Relaxed crystal structures

YAuTe2 (Pnnm), relaxed in r2SCAN+rVV10:
{"group": "Pnnm", "cell": {"a": 6.976, "b": 7.732, "c": 4.545}, "sites": [["Y", "2a", 0, 0, 0], ["Au", "2c", 0, 0.5, 0], ["Te", "4g", 0.3, 0.2984, 0]]}

YAuTe2 (P-421m), relaxed in r2SCAN+rVV10:
{"group": "P-42_1m", "cell": {"a": 6.795, "c": 4.899}, "sites": [["Y", "2c", 0, 0.5, 0.1726], ["Au", "2a", 0, 0, 0], ["Te", "4e", 0.2, 0.7, 0.6985]]}

YAuTe2 (P3m1), relaxed in r2SCAN+rVV10:
{"group": "P3m1", "cell": {"a": 4.501, "c": 6.925}, "sites": [["Y", "1a", 0, 0, 0], ["Te", "1b", "1/3", "2/3", 0.2328], ["Te", "1c", "2/3", "1/3", 0.7427], ["Au", "1b", "1/3", "2/3", 0.6322]]}

YAuTe2 (Pmn21), relaxed in r2SCAN+rVV10:
{"group": "Pmn2_1", "cell": {"a": 4.358, "b": 7.631, "c": 7.07}, "sites": [["Y", "2a", 0, 0.254, 0], ["Au", "2a", 0, 0.8722, 0.1856], ["Te", "2a", 0, 0.5397, 0.3146], ["Te", "2a", 0, 0.9054, 0.7821]]}
